Relaxed structures from a DFT study of SiMeCl3 adsorbed on Si(100)-(2×1), with one OH and one H on each dimer, and every OH on the same side of the row

They can include metastable forms and reference structures, such as a clean host or a free molecule. Learned potentials proposed many of the starting structures, and made any amorphous part.

A slab (CCl3H27O4Si57), relaxed in r2SCAN+rVV10 with the first 32 atoms held:
92
Lattice="10.8715 0 0 0 10.8715 0 0 0 32" pbc="T T F"
H 0.806 0.806 5.006
H 6.239 0.804 5
H 1.912 1.912 5.006
H 7.35 1.914 5
H 3.524 3.524 5.006
H 8.957 3.522 5
H 4.63 4.63 5.006
H 10.068 4.632 5
H 0.804 6.239 5
H 6.242 6.242 5.006
H 7.348 7.348 5.006
H 1.914 7.35 5
H 3.522 8.957 5
H 8.959 8.959 5.006
H 4.632 10.068 5
H 10.066 10.066 5.006
Si 0 0 5.928
Si 5.436 0 5.928
Si 2.718 2.718 5.928
Si 8.154 2.718 5.928
Si 0 5.436 5.928
Si 5.436 5.436 5.928
Si 2.718 8.154 5.928
Si 8.154 8.154 5.928
Si 4.077 1.359 7.287
Si 9.513 1.359 7.287
Si 1.359 4.077 7.287
Si 6.795 4.077 7.287
Si 4.077 6.795 7.287
Si 9.513 6.795 7.287
Si 1.359 9.513 7.287
Si 6.795 9.513 7.287
Si 8.139 0.018 8.646
Si 5.447 2.694 8.642
Si 10.85 2.742 8.648
Si 2.698 5.447 8.644
Si 8.186 5.411 8.638
Si 0.015 8.137 8.644
Si 5.414 8.179 8.64
Si 2.734 10.863 8.648
Si 1.358 1.375 9.944
Si 4.057 4.052 9.938
Si 6.808 6.797 9.903
Si 9.523 9.522 9.945
Si 6.793 1.359 10.062
Si 9.518 4.079 10.086
Si 1.349 6.786 10.059
Si 4.076 9.522 10.068
Si 5.467 5.405 11.195
Si 8.156 8.146 11.246
Si 0.024 0.007 11.274
Si 2.695 2.719 11.312
Si 2.716 8.14 11.431
Si 5.443 0.004 11.465
Si 8.143 2.713 11.461
Si 0.005 5.444 11.488
Si 4.162 6.701 12.623
Si 9.551 1.289 12.719
Si 4.035 1.42 12.746
Si 6.725 4.14 12.719
Si 9.441 6.863 12.737
Si 6.852 9.434 12.723
Si 1.312 9.54 12.723
Si 1.42 4.056 12.801
Si 7.639 5.937 13.932
Si 5.9 7.622 13.901
Si 10.368 8.658 13.94
Si 8.638 10.353 13.945
Si 2.456 0.245 14.042
Si 0.249 2.43 14.05
Si 4.939 3.233 13.954
Si 3.268 4.99 13.962
O 1.33 1.313 14.616
H 10.44 3.02 15.233
H 3.089 10.482 15.232
H 7.976 5.572 15.341
H 10.726 8.312 15.349
H 5.327 2.882 15.353
O 5.257 7.929 15.416
O 2.997 5.613 15.481
O 8.088 10.696 15.479
H 3.539 6.394 15.661
H 5.773 8.495 15.998
H 8.687 0.299 16.062
Cl 10.773 5.587 16.841
Cl 1.94 2.995 17.323
H 3.061 6.093 18.03
Si 1.115 4.648 18.186
C 2.403 5.782 18.839
H 1.936 6.661 19.285
H 2.993 5.271 19.602
Cl 10.793 4 19.72

A slab (CCl3H27O4Si57), relaxed in r2SCAN+rVV10 with the first 32 atoms held:
92
Lattice="10.8715 0 0 0 10.8715 0 0 0 32" pbc="T T F"
H 0.806 0.806 5.006
H 6.239 0.804 5
H 1.912 1.912 5.006
H 7.35 1.914 5
H 3.524 3.524 5.006
H 8.957 3.522 5
H 4.63 4.63 5.006
H 10.068 4.632 5
H 0.804 6.239 5
H 6.242 6.242 5.006
H 7.348 7.348 5.006
H 1.914 7.35 5
H 3.522 8.957 5
H 8.959 8.959 5.006
H 4.632 10.068 5
H 10.066 10.066 5.006
Si 0 0 5.928
Si 5.436 0 5.928
Si 2.718 2.718 5.928
Si 8.154 2.718 5.928
Si 0 5.436 5.928
Si 5.436 5.436 5.928
Si 2.718 8.154 5.928
Si 8.154 8.154 5.928
Si 4.077 1.359 7.287
Si 9.513 1.359 7.287
Si 1.359 4.077 7.287
Si 6.795 4.077 7.287
Si 4.077 6.795 7.287
Si 9.513 6.795 7.287
Si 1.359 9.513 7.287
Si 6.795 9.513 7.287
Si 8.141 0.02 8.645
Si 5.451 2.7 8.643
Si 10.849 2.739 8.646
Si 8.177 5.41 8.64
Si 2.7 5.45 8.645
Si 0.021 8.141 8.642
Si 5.412 8.177 8.641
Si 2.734 10.854 8.647
Si 1.351 1.36 9.936
Si 4.066 4.063 9.941
Si 6.792 6.79 9.91
Si 9.528 9.526 9.941
Si 6.798 1.363 10.061
Si 9.512 4.074 10.08
Si 1.361 6.799 10.061
Si 4.075 9.516 10.075
Si 5.444 5.425 11.236
Si 8.165 8.138 11.222
Si 0.013 0.011 11.29
Si 2.708 2.696 11.276
Si 5.451 0.001 11.454
Si 8.144 2.713 11.472
Si 0.004 5.45 11.456
Si 2.721 8.145 11.464
Si 4.043 1.413 12.733
Si 1.426 4.043 12.72
Si 6.726 4.145 12.728
Si 4.153 6.72 12.711
Si 9.443 6.86 12.714
Si 6.87 9.428 12.688
Si 1.305 9.553 12.743
Si 9.541 1.287 12.753
Si 4.935 3.228 13.945
Si 7.653 5.941 13.932
Si 5.938 7.654 13.93
Si 10.365 8.639 13.941
Si 2.459 0.27 14.05
Si 0.268 2.466 14.017
Si 3.223 4.946 13.956
Si 8.625 10.33 13.961
O 1.375 1.388 14.617
H 10.508 3.118 15.199
H 3.089 10.515 15.246
H 5.303 2.867 15.349
H 8.024 5.578 15.334
H 10.718 8.23 15.334
O 2.742 5.368 15.489
O 5.428 8.068 15.46
O 8.005 10.618 15.478
H 3.284 6.031 15.929
H 5.97 8.725 15.911
H 8.601 0.121 16.137
H 1.492 2.745 16.847
Cl 0.158 10.534 17.287
Cl 9.104 2.27 17.79
C 1.441 2.543 17.916
H 2.374 2.069 18.228
Si 0.032 1.437 18.305
H 1.33 3.488 18.45
Cl 10.848 1.009 20.297

A slab (CCl3H27O4Si57), relaxed in r2SCAN+rVV10 with the first 32 atoms held:
92
Lattice="10.8715 0 0 0 10.8715 0 0 0 32" pbc="T T F"
H 0.806 0.806 5.006
H 6.239 0.804 5
H 1.912 1.912 5.006
H 7.35 1.914 5
H 3.524 3.524 5.006
H 8.957 3.522 5
H 4.63 4.63 5.006
H 10.068 4.632 5
H 0.804 6.239 5
H 6.242 6.242 5.006
H 7.348 7.348 5.006
H 1.914 7.35 5
H 3.522 8.957 5
H 8.959 8.959 5.006
H 4.632 10.068 5
H 10.066 10.066 5.006
Si 0 0 5.928
Si 5.436 0 5.928
Si 2.718 2.718 5.928
Si 8.154 2.718 5.928
Si 0 5.436 5.928
Si 5.436 5.436 5.928
Si 2.718 8.154 5.928
Si 8.154 8.154 5.928
Si 4.077 1.359 7.287
Si 9.513 1.359 7.287
Si 1.359 4.077 7.287
Si 6.795 4.077 7.287
Si 4.077 6.795 7.287
Si 9.513 6.795 7.287
Si 1.359 9.513 7.287
Si 6.795 9.513 7.287
Si 8.141 0.02 8.645
Si 5.451 2.701 8.643
Si 10.848 2.74 8.647
Si 2.7 5.449 8.645
Si 8.177 5.409 8.64
Si 0.022 8.14 8.642
Si 5.412 8.177 8.641
Si 2.732 10.854 8.646
Si 1.35 1.36 9.936
Si 4.067 4.064 9.943
Si 6.793 6.787 9.91
Si 9.53 9.527 9.938
Si 6.799 1.365 10.061
Si 9.511 4.075 10.082
Si 1.361 6.796 10.062
Si 4.073 9.515 10.072
Si 5.445 5.426 11.242
Si 8.17 8.134 11.216
Si 0.01 0.014 11.291
Si 2.71 2.695 11.275
Si 5.449 0.003 11.448
Si 8.143 2.716 11.476
Si 0.004 5.447 11.461
Si 2.721 8.143 11.461
Si 4.044 1.414 12.733
Si 1.425 4.036 12.721
Si 6.727 4.147 12.736
Si 4.151 6.721 12.715
Si 9.447 6.863 12.719
Si 6.867 9.425 12.669
Si 1.306 9.554 12.737
Si 9.538 1.289 12.758
Si 4.932 3.23 13.949
Si 7.652 5.95 13.933
Si 5.938 7.662 13.926
Si 10.365 8.651 13.941
Si 8.613 10.326 13.949
Si 2.464 0.263 14.046
Si 0.275 2.453 14.024
Si 3.216 4.946 13.956
O 1.372 1.369 14.619
H 10.508 3.115 15.194
H 3.095 10.5 15.237
H 8.024 5.603 15.338
H 10.714 8.278 15.347
H 5.293 2.866 15.353
O 2.72 5.372 15.485
O 5.447 8.095 15.456
O 7.976 10.579 15.464
H 3.27 6.02 15.936
H 5.985 8.773 15.88
H 8.554 0.114 16.121
Cl 8.02 2.9 17.02
H 0.393 4.04 17.172
Cl 10.483 0.764 17.491
Si 9.647 2.509 18.189
C 10.869 3.875 18.174
H 10.395 4.794 18.524
H 0.825 3.633 18.843
Cl 8.988 2.154 20.086

A slab (CCl3H27O4Si57), relaxed in r2SCAN+rVV10 with the first 32 atoms held:
92
Lattice="10.8715 0 0 0 10.8715 0 0 0 32" pbc="T T F"
H 0.806 0.806 5.006
H 6.239 0.804 5
H 1.912 1.912 5.006
H 7.35 1.914 5
H 3.524 3.524 5.006
H 8.957 3.522 5
H 4.63 4.63 5.006
H 10.068 4.632 5
H 0.804 6.239 5
H 6.242 6.242 5.006
H 7.348 7.348 5.006
H 1.914 7.35 5
H 3.522 8.957 5
H 8.959 8.959 5.006
H 4.632 10.068 5
H 10.066 10.066 5.006
Si 0 0 5.928
Si 5.436 0 5.928
Si 2.718 2.718 5.928
Si 8.154 2.718 5.928
Si 0 5.436 5.928
Si 5.436 5.436 5.928
Si 2.718 8.154 5.928
Si 8.154 8.154 5.928
Si 4.077 1.359 7.287
Si 9.513 1.359 7.287
Si 1.359 4.077 7.287
Si 6.795 4.077 7.287
Si 4.077 6.795 7.287
Si 9.513 6.795 7.287
Si 1.359 9.513 7.287
Si 6.795 9.513 7.287
Si 8.141 0.02 8.646
Si 5.45 2.7 8.645
Si 10.849 2.741 8.644
Si 2.7 5.449 8.645
Si 8.178 5.411 8.64
Si 0.019 8.14 8.645
Si 5.413 8.177 8.639
Si 2.734 10.855 8.646
Si 1.353 1.364 9.932
Si 4.063 4.063 9.943
Si 6.793 6.792 9.909
Si 9.528 9.527 9.944
Si 6.798 1.363 10.064
Si 9.513 4.074 10.08
Si 1.359 6.793 10.062
Si 4.077 9.516 10.07
Si 5.447 5.425 11.233
Si 8.16 8.142 11.227
Si 0.017 0.018 11.285
Si 2.704 2.699 11.281
Si 5.447 0.003 11.455
Si 8.146 2.715 11.472
Si 0.006 5.439 11.465
Si 2.725 8.14 11.452
Si 4.039 1.417 12.733
Si 1.424 4.034 12.743
Si 6.727 4.146 12.727
Si 4.154 6.718 12.703
Si 9.441 6.854 12.713
Si 6.862 9.432 12.697
Si 1.319 9.556 12.724
Si 9.549 1.295 12.753
Si 4.938 3.229 13.946
Si 7.647 5.945 13.934
Si 5.927 7.654 13.933
Si 10.372 8.649 13.905
Si 8.638 10.329 13.946
Si 2.466 0.26 14.05
Si 3.231 4.949 13.959
Si 0.272 2.448 14.052
O 1.36 1.346 14.635
H 10.505 3.086 15.239
H 3.114 10.496 15.229
H 5.311 2.866 15.347
H 8.014 5.581 15.337
H 10.718 8.295 15.31
O 2.773 5.378 15.493
O 5.391 8.051 15.456
O 8.085 10.592 15.497
H 3.203 6.151 15.878
H 5.939 8.67 15.949
H 10.614 6.069 16.19
H 8.752 10.734 16.174
H 0.826 5.08 17.174
C 0.016 5.809 17.214
Cl 2.193 8.184 17.251
H 10.023 5.37 17.714
Si 0.564 7.301 18.128
Cl 9.938 8.702 18.21
Cl 1.072 6.834 20.045

A slab (H24O4Si56), relaxed in r2SCAN+rVV10 with the first 32 atoms held:
84
Lattice="10.8715 0 0 0 10.8715 0 0 0 28" pbc="T T F"
H 0.806 0.806 5.006
H 6.239 0.804 5
H 1.912 1.912 5.006
H 7.35 1.914 5
H 3.524 3.524 5.006
H 8.957 3.522 5
H 4.63 4.63 5.006
H 10.068 4.632 5
H 0.804 6.239 5
H 6.242 6.242 5.006
H 7.348 7.348 5.006
H 1.914 7.35 5
H 3.522 8.957 5
H 8.959 8.959 5.006
H 4.632 10.068 5
H 10.066 10.066 5.006
Si 0 0 5.928
Si 5.436 0 5.928
Si 2.718 2.718 5.928
Si 8.154 2.718 5.928
Si 0 5.436 5.928
Si 5.436 5.436 5.928
Si 2.718 8.154 5.928
Si 8.154 8.154 5.928
Si 4.077 1.359 7.287
Si 9.513 1.359 7.287
Si 1.359 4.077 7.287
Si 6.795 4.077 7.287
Si 4.077 6.795 7.287
Si 9.513 6.795 7.287
Si 1.359 9.513 7.287
Si 6.795 9.513 7.287
Si 8.14 0.019 8.645
Si 5.45 2.699 8.644
Si 10.849 2.741 8.646
Si 2.699 5.449 8.644
Si 8.179 5.412 8.64
Si 0.019 8.139 8.645
Si 5.413 8.178 8.64
Si 2.735 10.856 8.646
Si 1.355 1.364 9.934
Si 4.062 4.061 9.941
Si 6.797 6.793 9.909
Si 9.526 9.526 9.943
Si 6.797 1.361 10.063
Si 9.513 4.077 10.081
Si 1.358 6.792 10.062
Si 4.076 9.517 10.072
Si 5.449 5.422 11.226
Si 8.163 8.141 11.231
Si 0.019 0.013 11.282
Si 2.703 2.7 11.285
Si 5.447 0.002 11.458
Si 8.145 2.716 11.468
Si 0.004 5.444 11.469
Si 2.722 8.141 11.452
Si 9.552 1.296 12.741
Si 4.039 1.417 12.737
Si 1.422 4.037 12.746
Si 6.726 4.145 12.724
Si 4.155 6.714 12.689
Si 9.444 6.861 12.723
Si 6.862 9.43 12.701
Si 1.31 9.55 12.729
Si 4.935 3.233 13.946
Si 7.649 5.941 13.932
Si 5.926 7.643 13.926
Si 10.369 8.65 13.936
Si 8.636 10.342 13.941
Si 2.461 0.256 14.047
Si 0.269 2.447 14.049
Si 3.229 4.957 13.957
O 1.356 1.342 14.632
H 10.497 3.076 15.237
H 3.099 10.487 15.23
H 5.313 2.873 15.347
H 8.012 5.577 15.335
H 10.719 8.286 15.344
O 2.772 5.421 15.481
O 5.378 8.021 15.454
O 8.06 10.657 15.475
H 3.326 6.088 15.899
H 5.913 8.649 15.95
H 8.658 0.23 16.081
